Relaxed structures from a DFT study of the 180° domain wall on (11-20) in wurtzite GaN

They can include metastable forms and reference structures, such as a clean host or a free molecule. Learned potentials proposed many of the starting structures, and made any amorphous part.

The unit cell (GaN), relaxed in r2SCAN+rVV10:
{"group": "P6_3mc", "cell": {"a": 3.209, "c": 5.149}, "sites": [["Ga", "2b", "1/3", "2/3", 0.0604], ["N", "2b", "1/3", "2/3", 0.4396]]}

The unit cell (GaN), relaxed in LDA:
{"group": "P6_3mc", "cell": {"a": 3.184, "c": 5.115}, "sites": [["Ga", "2b", "1/3", "2/3", 0.0606], ["N", "2b", "1/3", "2/3", 0.4394]]}

The unit cell (GaN), relaxed in HSE06:
{"group": "P6_3mc", "cell": {"a": 3.217, "c": 5.153}, "sites": [["Ga", "2b", "1/3", "2/3", 0.0601], ["N", "2b", "1/3", "2/3", 0.4399]]}

The unit cell (GaN), relaxed in r2SCAN:
{"group": "P6_3mc", "cell": {"a": 3.216, "c": 5.16}, "sites": [["Ga", "2b", "1/3", "2/3", 0.0604], ["N", "2b", "1/3", "2/3", 0.4396]]}

The unit cell (GaN), relaxed in PBEsol:
{"group": "P6_3mc", "cell": {"a": 3.214, "c": 5.16}, "sites": [["Ga", "2b", "1/3", "2/3", 0.0605], ["N", "2b", "1/3", "2/3", 0.4395]]}
